Relaxed surfaces of Pt2I3Cl (P21/c)

Miller indices refer to the conventional cell with roughly a = 12.4 Å, b = 8.5 Å, c = 6.7 Å, beta = 103.5°. A slab's termination, or an adsorbate's site, needn't be the most stable one. Unless it was free, the lattice is the bulk crystal's, which may come from another functional.

A (100) slab with CO added as an adsorbate (1 C, 4 Cl, 12 I, 1 O and 8 Pt atoms), relaxed in r2SCAN+rVV10 with the first 16 atoms held:
26
Lattice="6.7213 0 0 0 8.6937 0 0 0 26.1137" pbc="T T F"
I 1.25 5.813 5.897
I 4.61 7.228 5.897
Pt 5.859 5.461 7.372
Pt 2.499 7.579 7.372
I 3.723 0.7 8.784
I 0.363 3.647 8.784
I 3.9 5.007 9.013
I 0.54 8.033 9.013
Pt 1.756 1.19 10.353
Pt 5.117 3.157 10.353
Cl 6.481 1.631 11.588
Cl 3.121 2.716 11.588
Cl 6.492 5.978 12.026
Cl 3.131 7.062 12.026
Pt 4.495 5.537 13.261
Pt 1.135 7.504 13.261
I 2.343 0.732 14.52
I 2.406 4.837 14.586
I 5.686 3.792 14.769
I 5.94 7.964 14.895
Pt 0.533 0.942 16.367
Pt 3.742 3.662 16.532
I 1.593 2.837 17.84
C 4.701 3.573 18.131
I 5.49 0.447 18.224
O 5.172 3.833 19.136

A (100) slab with CO added as an adsorbate (1 C, 4 Cl, 12 I, 1 O and 8 Pt atoms), relaxed in r2SCAN+rVV10 with the first 16 atoms held:
26
Lattice="6.7213 0 0 0 8.6937 0 0 0 26.1137" pbc="T T F"
I 1.25 5.813 5.897
I 4.61 7.228 5.897
Pt 5.859 5.461 7.372
Pt 2.499 7.579 7.372
I 3.723 0.7 8.784
I 0.363 3.647 8.784
I 3.9 5.007 9.013
I 0.54 8.033 9.013
Pt 1.756 1.19 10.353
Pt 5.117 3.157 10.353
Cl 6.481 1.631 11.588
Cl 3.121 2.716 11.588
Cl 6.492 5.978 12.026
Cl 3.131 7.062 12.026
Pt 4.495 5.537 13.261
Pt 1.135 7.504 13.261
I 5.645 3.523 14.403
I 2.327 0.704 14.587
I 5.881 7.989 14.837
I 2.624 5.264 14.994
Pt 0.383 1.143 16.237
Pt 4.012 3.743 16.712
C 4.998 5.124 17.626
I 1.666 2.906 17.662
I 5.068 1.519 17.806
O 5.518 5.975 18.18

A (100) slab with CO added as an adsorbate (1 C, 4 Cl, 12 I, 1 O and 8 Pt atoms), relaxed in r2SCAN+rVV10 with the first 16 atoms held:
26
Lattice="6.7213 0 0 0 8.6937 0 0 0 26.1137" pbc="T T F"
I 1.25 5.813 5.897
I 4.61 7.228 5.897
Pt 5.859 5.461 7.372
Pt 2.499 7.579 7.372
I 3.723 0.7 8.784
I 0.363 3.647 8.784
I 3.9 5.007 9.013
I 0.54 8.033 9.013
Pt 1.756 1.19 10.353
Pt 5.117 3.157 10.353
Cl 6.481 1.631 11.588
Cl 3.121 2.716 11.588
Cl 6.492 5.978 12.026
Cl 3.131 7.062 12.026
Pt 4.495 5.537 13.261
Pt 1.135 7.504 13.261
I 2.359 0.655 14.6
I 5.718 3.693 14.602
I 2.532 5.049 14.834
I 5.893 7.994 14.831
Pt 0.401 1.114 16.241
Pt 3.761 3.238 16.245
I 5.009 1.463 17.71
I 1.645 2.887 17.715
C 6.489 8.497 20.949
O 5.936 0.1 21.885

A (100) slab (4 Cl, 12 I and 8 Pt atoms), relaxed in r2SCAN+rVV10 with the first 16 atoms held:
24
Lattice="6.7213 0 0 0 8.6937 0 0 0 26.1137" pbc="T T F"
I 1.25 5.813 5.897
I 4.61 7.228 5.897
Pt 5.859 5.461 7.372
Pt 2.499 7.579 7.372
I 3.723 0.7 8.784
I 0.363 3.647 8.784
I 3.9 5.007 9.013
I 0.54 8.033 9.013
Pt 1.756 1.19 10.353
Pt 5.117 3.157 10.353
Cl 6.481 1.631 11.588
Cl 3.121 2.716 11.588
Cl 6.492 5.978 12.026
Cl 3.131 7.062 12.026
Pt 4.495 5.537 13.261
Pt 1.135 7.504 13.261
I 2.354 0.658 14.605
I 5.716 3.691 14.606
I 2.536 5.057 14.842
I 5.896 7.985 14.841
Pt 0.397 1.11 16.249
Pt 3.759 3.237 16.25
I 5.003 1.462 17.719
I 1.643 2.884 17.719

A (100) slab (4 Cl, 12 I and 8 Pt atoms), relaxed in HSE06+D4 with the first 16 atoms held:
24
Lattice="6.7213 0 0 0 8.6937 0 0 0 26.1137" pbc="T T F"
I 1.25 5.813 5.897
I 4.61 7.228 5.897
Pt 5.859 5.461 7.372
Pt 2.499 7.579 7.372
I 3.723 0.7 8.784
I 0.363 3.647 8.784
I 3.9 5.007 9.013
I 0.54 8.033 9.013
Pt 1.756 1.19 10.353
Pt 5.117 3.157 10.353
Cl 6.481 1.631 11.588
Cl 3.121 2.716 11.588
Cl 6.492 5.978 12.026
Cl 3.131 7.062 12.026
Pt 4.495 5.537 13.261
Pt 1.135 7.504 13.261
I 2.364 0.625 14.595
I 5.724 3.722 14.595
I 2.545 5.028 14.823
I 5.905 8.013 14.823
Pt 0.417 1.099 16.226
Pt 3.778 3.248 16.226
I 5.023 1.484 17.68
I 1.662 2.863 17.68

A (100) slab with CO added as an adsorbate (1 C, 4 Cl, 12 I, 1 O and 8 Pt atoms), relaxed in HSE06+D4 with the first 16 atoms held:
26
Lattice="6.7213 0 0 0 8.6937 0 0 0 26.1137" pbc="T T F"
I 1.25 5.813 5.897
I 4.61 7.228 5.897
Pt 5.859 5.461 7.372
Pt 2.499 7.579 7.372
I 3.723 0.7 8.784
I 0.363 3.647 8.784
I 3.9 5.007 9.013
I 0.54 8.033 9.013
Pt 1.756 1.19 10.353
Pt 5.117 3.157 10.353
Cl 6.481 1.631 11.588
Cl 3.121 2.716 11.588
Cl 6.492 5.978 12.026
Cl 3.131 7.062 12.026
Pt 4.495 5.537 13.261
Pt 1.135 7.504 13.261
I 2.359 0.701 14.51
I 2.414 4.767 14.53
I 5.701 3.87 14.805
I 5.956 7.998 14.881
Pt 0.555 0.942 16.349
Pt 3.734 3.7 16.514
I 1.602 2.848 17.8
C 4.69 3.617 18.122
I 5.483 0.502 18.175
O 5.157 3.864 19.122
